Relaxed structures: amorphous Ge45As16Se39

A learned potential made each cell by melting and quenching, and DFT then relaxed it at 0 K.

A cell of the glass, with its volume free (16 As, 45 Ge and 39 Se atoms), relaxed in r2SCAN+rVV10:
100
Lattice="13.6597 0 0 0 13.6597 0 0 0 13.6597" pbc="T T T"
As 4.937 9.554 0.02
As 4.955 0.832 0.09
Se 7.906 6.142 0.07
Ge 1.076 0.877 0.168
Se 12.309 0.873 0.182
Se 1.61 8.071 0.154
Ge 1.753 12.123 0.179
Ge 3.886 6.81 0.272
Ge 6.816 2.429 0.663
Se 13.473 10.789 0.843
Ge 7.129 9.787 1.05
As 7.87 12.213 1.115
As 6.19 4.806 1.167
Ge 11.711 12.384 1.161
Ge 3.737 11.206 1.35
Se 11.061 8.158 1.542
Se 12.979 5.063 1.745
Ge 8.979 7.041 2.126
As 5.143 13.082 2.172
Ge 1.623 1.868 2.453
Ge 1.299 8.093 2.571
Ge 11.244 1.772 2.739
Se 7.278 1.792 2.937
Ge 1.253 4.363 3.007
Ge 12.654 7.164 3.027
Se 9.55 5.015 3.231
As 7.291 8.496 3.163
Se 10.622 13.02 3.155
Ge 7.328 4.156 3.284
Ge 2.791 10.058 3.27
Ge 3.246 0.202 3.529
Se 2.696 6.238 3.466
Se 13.485 0.961 3.775
Ge 8.826 10.39 4.117
Se 1.869 11.983 4.337
Se 4.315 8.999 4.751
Se 6.88 11.802 4.878
Se 13.511 4.131 5.001
Se 10.159 2.5 5.214
As 3.765 3.318 5.151
Se 12.71 9.728 5.158
Ge 6.124 4.027 5.412
Ge 12.277 7.395 5.511
As 8.453 0.768 5.589
Se 4.1 0.971 5.615
Se 9.933 7.046 6.03
Ge 0.563 1.889 6.06
Se 6.101 6.2 6.227
Ge 9.256 9.299 6.426
Ge 2.898 9.728 6.576
Ge 0.268 5.831 6.842
Ge 11.822 2.234 6.943
Ge 7.15 2.372 6.953
Ge 6.463 11.135 7.126
As 9.651 12.988 7.182
Se 3.057 4.023 7.329
Ge 0.301 10.108 7.308
Se 0.32 12.626 7.32
Se 7.073 8.88 7.455
Se 4.207 11.396 7.846
Se 11.802 4.592 7.852
Ge 4.656 5.741 8.089
Se 3.004 7.657 8.05
As 10.806 10.083 8.269
Se 5.534 1.373 8.417
Se 8.329 3.631 8.642
As 10.585 1.028 8.707
As 7.753 12.509 8.702
Ge 11.333 7.664 9.003
Ge 12.656 13.453 9.131
Se 0.288 1.913 9.654
Ge 4.227 9.059 9.751
Ge 9.023 10.708 9.773
Ge 12.801 4.086 10.002
Se 9.132 6.977 9.96
Ge 13.025 10.115 9.988
Ge 7.036 2.212 10.077
Se 0.975 5.535 10.159
Se 3.11 0.147 10.385
Ge 6.15 5.817 10.365
Se 1.998 9.931 10.586
Ge 7.613 8.973 10.881
Ge 2.974 4.196 11.085
As 12.574 12.299 11.24
Ge 10.108 12.335 11.27
Se 4.108 6.898 11.392
Se 12.262 8.203 11.412
Ge 8.355 0.581 11.519
Ge 1.912 1.861 11.573
Se 5.817 3.603 11.57
Ge 5.395 10.904 11.621
Se 11.216 4.097 11.673
Ge 2.996 11.81 11.685
Ge 10.399 6.572 12.123
As 6.561 12.889 12.728
Ge 0.379 5.89 13.017
As 8.843 9.048 13.105
Se 8.968 2.017 13.34
As 9.796 11.367 13.479
Se 2.501 4.511 13.561

A cell of the glass, with its volume free (16 As, 45 Ge and 39 Se atoms), relaxed in r2SCAN+rVV10:
100
Lattice="13.6903 0 0 0 13.6903 0 0 0 13.6903" pbc="T T T"
Ge 4.648 3.88 0.207
Se 1.155 4.56 0.221
Se 5.235 6.352 0.423
Se 12.559 11.435 0.539
As 10.225 0.895 0.668
Ge 7.536 5.775 0.725
Ge 11.775 6.163 0.693
Se 13.643 7.803 0.693
Se 2.508 10.06 0.812
Ge 7.282 11.854 0.958
Ge 2.263 0.791 1.26
As 12.772 4.017 1.41
As 8.219 2.02 1.704
Ge 1.463 6.307 1.941
Se 9.242 10.672 1.88
Ge 0.356 10.093 2.108
Ge 10.963 12.525 2.347
As 10.522 7.345 2.43
Se 2.36 2.846 2.524
Ge 3.514 11.042 2.743
Ge 3.6 7.46 2.823
As 8.648 5.811 2.962
Se 1.961 12.94 3.032
Ge 5.817 12.148 3.09
As 9.657 3.515 3.174
Se 5.742 0.895 3.402
As 0.068 4.949 3.465
Se 6.44 8.876 3.481
As 4.795 5.277 3.785
Ge 12.155 6.627 4.195
Ge 6.692 6.68 4.382
Se 9.216 12.741 4.683
Ge 2.397 2.138 4.8
As 12.956 12.716 4.914
Se 2.06 8.005 4.984
Ge 13.21 8.809 4.963
Ge 2.728 10.345 5.087
Se 8.663 2.644 5.179
Se 12.335 2.858 5.247
Se 9.924 8.99 5.179
Ge 6.423 10.638 5.158
Ge 4.569 1.15 5.489
Ge 0.245 1.172 5.526
Se 10.738 5.605 5.912
Ge 8.755 10.833 6.13
Se 2.014 4.161 6.168
Ge 4.3 5.096 6.214
Ge 10.952 13.171 6.302
As 0.58 11.281 6.416
Ge 10.524 1.915 6.575
Se 7.338 6.664 6.624
Se 5.635 3.004 6.675
As 4.585 10.409 6.865
Ge 10.785 7.702 7.036
Ge 4.227 12.92 7.093
Ge 5.065 7.36 7.385
As 13.103 8.17 7.435
Se 7.912 0.569 7.657
Ge 1.883 12.759 7.835
Se 0.528 1.085 7.962
Ge 2.845 2.351 7.994
Ge 10.299 11.511 8.036
Ge 12.595 10.499 8.116
Se 2.212 6.362 8.843
Ge 10.766 2.89 8.915
As 12.517 4.671 8.935
Ge 6.48 2.028 9.009
Se 9.564 7.63 9.108
Se 4.623 0.248 9.251
Se 6.926 11.1 9.481
Ge 8.778 12.939 9.607
Se 8.732 3.964 9.698
Se 5.939 6.93 9.695
Ge 1.768 12.189 10.228
Ge 11.263 6.372 10.278
Se 13.187 11.394 10.328
Se 11.352 1.054 10.368
Ge 2.111 2.861 10.397
Ge 3.909 6.163 10.495
Se 3.335 10.514 10.754
Ge 0.918 6.389 10.888
Se 12.886 7.993 10.937
As 13.682 4.11 11.11
Se 4.259 3.833 11.243
Ge 8.029 9.701 11.226
Ge 5.298 11.976 11.286
Se 7.374 0.779 11.637
Ge 2.04 0.628 11.688
Ge 8.887 2.754 11.799
Se 9.91 11.368 11.816
Se 2.696 7.151 12.295
Ge 11.304 2.386 12.495
As 10.311 5.548 12.454
Se 8.579 7.184 12.794
Ge 8.727 13.119 13.111
Se 6.334 10.188 13.164
Se 3.933 0.415 13.261
Se 0.393 0.833 13.451
As 7.322 3.497 13.615
Ge 10.759 9.792 13.671

A cell of the glass, with its volume free (16 As, 45 Ge and 39 Se atoms), relaxed in r2SCAN+rVV10:
100
Lattice="13.7466 0 0 0 13.7466 0 0 0 13.7466" pbc="T T T"
Se 6.287 8.584 0.134
As 9.357 9.917 0.135
Se 12.887 5.022 0.162
Se 7.372 1.301 0.616
As 3.851 2.167 0.77
Ge 6.222 6.406 1.037
Ge 0.724 6.48 1.176
Se 12.907 11.759 1.407
Ge 3.828 6.91 1.585
Se 9.896 7.159 1.802
Se 3.899 10.869 1.781
Ge 10.707 11.06 1.944
Ge 6.216 11.506 2.05
Ge 9.34 2.935 2.191
Se 13.325 8.229 2.223
Se 9.557 13.115 2.427
Se 11.818 2.339 2.61
Se 2.226 5.463 2.788
Se 1.498 13.635 2.948
As 5.682 0.027 3.007
Ge 1.79 2.61 2.989
Ge 3.688 8.941 3.119
Ge 9.242 5.313 3.158
Se 6.831 5.653 3.234
Se 7.288 9.974 3.617
Ge 11.329 0.311 3.726
Ge 1.212 9.042 3.781
Se 10.974 10.057 4.145
Se 12.494 5.503 4.214
Ge 3.571 13.606 4.311
Ge 8.428 2.083 4.511
Ge 13.409 3.311 4.484
Ge 13.474 13.125 4.532
Se 3.655 2.306 4.705
Ge 13.257 10.689 4.693
As 7.261 13.646 4.93
Ge 5.457 9.172 4.957
As 10.445 4.939 5.379
Se 1.544 7.66 5.67
Se 10.283 0.873 5.852
Se 7.53 3.66 6.024
Se 4.413 5.879 6.135
Se 2.87 12.219 6.125
Ge 12.317 2.23 6.498
As 6.344 7.249 6.47
Se 0.025 0.271 6.715
Se 1.171 4.198 6.704
Ge 4.829 10.9 6.65
As 6.026 0.636 6.927
Ge 13.363 7.952 6.983
Ge 2.856 2.295 7.131
Ge 11.163 6.723 7.06
Se 13.067 10.377 7.128
Se 9.553 8.424 7.362
Ge 10.466 10.698 7.363
Ge 4.562 4.044 7.737
Ge 7.991 2.083 7.882
As 6.54 12.172 7.936
Se 3.62 9.424 8.161
Ge 5.588 8.127 8.795
Ge 1.076 5.275 8.855
Ge 11.84 2.769 8.953
Ge 9.629 13.473 9.101
Se 9.839 4.04 9.183
Se 0.508 7.586 9.163
Ge 6.377 3.41 9.278
Ge 3.352 5.02 9.582
As 11.394 5.928 9.57
Ge 3.008 11.274 9.873
As 5.145 12.648 9.874
Se 1.831 1.333 10.014
As 7.335 9.393 10.023
Se 10.161 11.171 9.985
Se 11.745 0.679 10.194
As 13.123 4.312 10.321
As 6.885 5.552 10.586
Se 7.98 0.48 10.709
As 4.703 6.755 10.673
As 5.286 1.907 10.915
Ge 3.157 3.076 11.025
Ge 5.988 10.932 11.403
Ge 10.449 7.507 11.463
Se 0.546 12.024 11.756
Ge 7.786 7.765 11.899
Se 12.426 8.847 11.94
Se 3.774 10.289 11.993
Ge 1.621 0.327 12.159
Ge 11.025 10.729 12.223
Ge 11.18 1.154 12.672
Ge 7.079 4.885 12.946
Ge 8.825 13.692 12.866
Ge 12.333 12.654 12.972
Ge 5.894 2.716 13.117
Se 9.362 4.114 13.116
As 2.216 3.515 13.273
Se 0.394 1.946 13.392
Se 2.391 7.33 13.449
Se 3.647 13.731 13.416
Ge 10.714 6.097 13.545
Ge 7.508 11.599 13.49

A cell of the glass, with its volume free (16 As, 45 Ge and 39 Se atoms), relaxed in r2SCAN+rVV10:
100
Lattice="13.7933 0 0 0 13.7933 0 0 0 13.7933" pbc="T T T"
Ge 1.51 6.917 0.049
Se 3.673 7.912 0.037
Se 2.125 1.496 0.226
Se 8.58 2.219 0.296
Ge 0.762 3.416 0.615
As 7.37 6.609 0.689
As 7.771 9.091 0.757
As 12.862 10.441 0.887
Se 9.296 12.135 0.932
Ge 12.322 0.608 1.017
Ge 4.982 5.684 1.049
Ge 13.313 7.967 1.165
Ge 0.804 13.543 1.204
Se 12.347 2.959 1.33
Ge 7.704 0.194 1.408
Se 2.134 4.834 2.071
Se 4.46 11.995 2.066
Se 8.997 6.013 2.324
Ge 10.987 12.892 2.498
Se 6.104 3.651 2.694
Se 12.67 6.548 3.011
Ge 4.757 6.985 3.217
As 12.81 11.255 3.236
Ge 6.41 12.842 3.232
Ge 4.03 2.331 3.378
As 2.602 8.237 3.528
As 0.828 12.95 3.591
Se 6.355 8.686 3.846
Ge 0.775 5.36 4.002
Ge 3.066 11.872 4.014
Ge 8.204 7.246 4.227
Ge 8.283 11.401 4.236
Se 9.451 13.583 4.185
Se 9.496 2.909 4.525
Se 13.664 3.308 4.62
Ge 5.521 5.01 4.594
Se 5.738 0.862 4.727
Se 10.062 8.631 4.776
As 3.586 9.793 5.126
As 2.191 6.741 5.437
Se 3.857 3.599 5.539
Ge 11.643 6.92 5.623
Se 12.332 0.685 5.674
Ge 10.043 4.882 5.775
Ge 4.034 13.32 5.813
As 7.512 5.663 5.982
Se 11.787 10.9 6.419
Ge 10.29 1.814 6.475
As 0.426 8.08 6.493
Ge 7.758 11.966 6.685
Ge 2.263 1.038 6.904
Ge 1.802 10.17 6.905
Ge 0.031 2.778 7.051
Se 5.399 12.028 7.341
Ge 12.474 12.928 7.43
Se 11.275 3.738 7.632
Ge 6.575 7.453 7.569
Se 1.635 4.705 7.813
Ge 8.985 0.154 7.928
As 10.867 7.448 8.163
Se 8.392 10.191 8.244
Se 0.981 12.941 8.237
Ge 10.777 9.969 8.385
Se 5.858 1.961 8.484
Ge 0.728 6.804 8.572
Se 5.052 5.797 8.762
Se 3.342 9.586 8.796
Ge 3.417 1.717 9.045
Ge 8.586 6.744 8.977
Se 11.015 13.497 9.211
Se 8.644 4.289 9.338
Ge 6.308 4.045 9.703
As 12.405 6.316 9.727
Ge 7.458 0.664 9.943
Ge 2.554 7.744 10.024
Ge 2.411 3.823 10.093
Se 6.384 12.389 10.253
Ge 0.939 0.24 10.489
Se 0.258 2.507 10.496
Ge 11.996 10.487 10.542
Se 3.287 13.749 10.702
As 6.097 8.593 10.995
Ge 12.633 8.213 11.244
As 8.159 7.326 11.33
Ge 4.39 6.69 11.504
Se 9.925 10.833 11.718
Ge 13.32 12.431 11.804
Se 5.517 3.535 11.936
Se 1.106 8.614 11.871
Ge 7.058 1.723 12.3
Ge 7.356 11.965 12.454
Se 11.624 0.15 12.568
Se 0.786 4.971 12.582
Ge 8.401 5.14 12.624
Ge 9.48 8.799 12.824
Se 10.835 5.261 12.944
As 5.958 9.917 13.096
Ge 11.488 7.481 13.292
Se 5.811 0.068 13.533
As 1.027 11.527 13.614

A cell of the glass, with its volume free (16 As, 45 Ge and 39 Se atoms), relaxed in r2SCAN+rVV10:
100
Lattice="13.7606 0 0 0 13.7606 0 0 0 13.7606" pbc="T T T"
Ge 0.996 3.145 0.095
Se 10.214 4.139 0.135
Ge 2.018 7.784 0.217
Se 8.803 10.994 0.194
Ge 12.43 11.278 0.194
Se 3.573 9.609 0.256
Se 5.188 12.187 0.31
As 12.532 8.838 0.366
Se 13.696 5.299 0.568
Ge 6.315 4.722 1.155
Ge 10.014 6.407 1.318
Ge 6.585 0.056 1.558
Se 2.604 0.008 1.815
Ge 10.883 2.768 2.115
Se 4.251 3.902 2.114
Ge 0.962 1.723 2.235
Ge 10.841 8.642 2.251
As 11.803 12.076 2.446
Ge 12.409 0.752 2.591
Ge 7.961 5.905 2.603
Se 8.597 2.386 2.756
As 1.613 7.89 2.81
Se 7.209 8.205 2.809
Se 7.892 12.279 2.913
Se 4.011 7.824 3.101
As 0.217 11.65 3.62
Ge 3.696 5.549 3.743
Se 11.302 4.442 3.789
Se 1.302 5.637 3.759
As 5.71 1.441 3.883
Se 4.07 11.236 3.878
Ge 3.74 13.653 3.941
Se 12.151 7.766 4.164
Ge 8.916 4.316 4.283
Ge 0.167 9.29 4.426
As 0.984 2.791 4.47
Ge 7.443 13.656 4.796
Ge 7.701 9.017 4.984
As 12.058 1.067 5.094
Se 9.606 10.494 5.065
Ge 2.279 1.061 5.541
Ge 5.636 10.378 5.482
Ge 9.604 0.861 5.699
Se 4.944 5.171 5.703
Ge 12.984 12.582 5.713
Ge 5.296 2.795 5.96
Ge 8.923 3.143 6.513
As 7.891 7.15 6.568
Se 13.422 4.586 6.676
Se 6.585 12.273 6.747
Se 4.293 8.934 6.814
As 0.865 9.641 6.844
Se 1.229 13.165 6.99
As 12.379 10.643 7.181
Ge 8.944 11.399 7.178
Se 3.657 1.758 7.333
Ge 1.626 5.91 7.447
Se 6.91 2.824 7.69
As 9.947 7.76 7.742
Se 9.876 13.458 7.808
Ge 6.093 7.973 8.062
Se 0.076 7.844 8.163
Se 10.319 3.834 8.32
Ge 0.341 1.08 8.827
Ge 13.094 3.538 8.803
Ge 9.073 9.705 9.005
Se 5.425 6.025 9.166
As 6.668 9.998 9.353
Ge 9.602 5.929 9.535
Ge 12.848 11.203 9.585
Se 1.357 4.762 9.741
Ge 3.327 3.205 9.942
Se 12.482 13.497 10.039
Se 3.113 11.008 10.311
Se 2.186 1.024 10.381
As 11.868 6.378 10.714
Ge 10.756 10.335 10.713
Ge 7.32 6.136 10.872
As 2.944 7.235 10.88
Se 7.451 3.682 11.028
Ge 0.936 10.478 11.175
Se 7.061 13.411 11.216
As 6.482 9.143 11.613
Ge 4.035 9.267 11.704
As 0.8 8.046 11.825
Ge 4.47 13.592 11.906
Se 13.133 2.542 12.15
Ge 11.048 8.266 12.188
Ge 3.027 3.559 12.427
Ge 12.205 4.689 12.55
Ge 6.894 11.357 12.59
Ge 10.495 11.964 12.581
Se 10.29 0.609 12.724
Ge 3.421 5.94 13.009
Se 0.734 12.003 13.036
Se 9.003 7.391 13.113
Ge 6.964 2.981 13.193
Ge 7.987 0.694 13.325
Se 4.694 1.972 13.377
Se 5.699 6.485 13.423

A cell of the glass, with its volume free (16 As, 45 Ge and 39 Se atoms), relaxed in r2SCAN+rVV10:
100
Lattice="13.6955 0 0 0 13.6955 0 0 0 13.6955" pbc="T T T"
Ge 11.114 12.102 0.124
Se 6.102 4.535 0.378
Ge 8.007 5.839 1.094
Ge 7.009 8.848 1.394
Se 0.416 10.471 1.48
Ge 1.819 12.423 1.512
As 12.115 3.84 1.562
As 5.233 0.295 1.665
Ge 4.738 9.912 1.693
Ge 10.324 5.436 2.127
Se 11.099 7.702 2.066
Se 8.263 10.654 2.3
Ge 12.304 11.837 2.34
Ge 3.074 6.46 2.367
Se 0.094 0.122 2.534
Se 1.961 3.07 2.618
As 4.02 12.165 2.79
Se 6.953 6.94 2.925
Ge 8.365 0.244 3.058
Se 7.572 2.612 3.194
Ge 4.041 4.303 3.234
Ge 5.274 2.071 3.393
Ge 0.083 4.366 3.373
Se 3.818 8.476 3.408
Se 0.898 6.617 3.564
Se 10.774 1.067 3.825
Ge 9.208 9.427 4.238
As 9.494 5.086 4.384
Ge 11.006 11.219 4.416
Ge 0.997 0.995 4.957
Ge 10.828 3.147 5.103
Se 12.814 9.887 5.338
As 3.13 13.302 5.333
Se 5.161 10.628 5.423
Se 7.709 13.387 5.399
Se 4.212 4.915 5.542
As 13.19 3.538 5.634
Ge 7.538 10.974 5.572
As 4.755 1.391 5.719
As 10.462 6.771 5.866
Ge 10.457 13.292 5.896
Ge 2.823 2.97 6.204
Ge 7.374 3.709 6.281
Ge 0.914 7.413 6.312
Se 7.093 7.81 6.444
Ge 4.565 8.314 6.387
Se 13.164 13.594 6.547
Ge 12.648 5.749 6.617
Se 9.534 2.495 7.017
Ge 8.446 5.87 7.113
Ge 13.481 11.304 7.104
Se 2.009 10.571 7.452
Ge 3.175 12.678 7.713
Se 2.498 6.068 7.811
Se 7.564 11.322 8.046
Ge 8.441 8.867 8.419
Se 6.397 3.342 8.554
Ge 2.604 2.636 8.829
Ge 5.213 11.542 8.754
As 4.545 9.214 8.855
As 12.26 5.339 9.044
As 13.224 7.663 8.993
Se 12.004 11.292 8.99
Se 12.388 1.824 9.301
Ge 6.461 0.722 9.445
Se 2.22 0.308 9.463
Ge 10.202 2.985 9.521
Se 9.061 6.14 9.474
Ge 0.281 3.577 9.576
Se 9.01 0.574 9.846
As 1.533 6.633 9.945
Ge 6.584 8.617 10.067
Ge 7.213 4.86 10.241
Se 5.483 6.457 10.341
Ge 2.799 8.658 10.532
Ge 12.829 9.625 10.539
As 3.909 3.665 10.737
Se 9.311 10.469 10.846
Se 5.722 12.184 11.025
Se 1.319 10.44 11.124
As 5.32 1.818 11.547
Ge 7.057 10.224 12.016
Ge 9.675 0.614 12.148
Se 0.338 3.372 12.187
Se 11.009 5.982 12.203
Ge 7.117 3.4 12.269
Ge 11.11 10.06 12.343
Se 11.984 0.162 12.407
As 4.217 8.015 12.511
Ge 2.687 3.731 12.9
Se 9.315 2.8 13.019
Se 2.218 13.396 13.019
As 8.013 7.646 13.146
Ge 12.926 5.218 13.381
Se 0.557 7.153 13.37
Ge 10.423 7.984 13.48
Ge 3.77 1.394 13.644
Ge 2.775 6.236 13.596
Se 3.206 9.892 13.611
Se 8.768 12.753 13.652
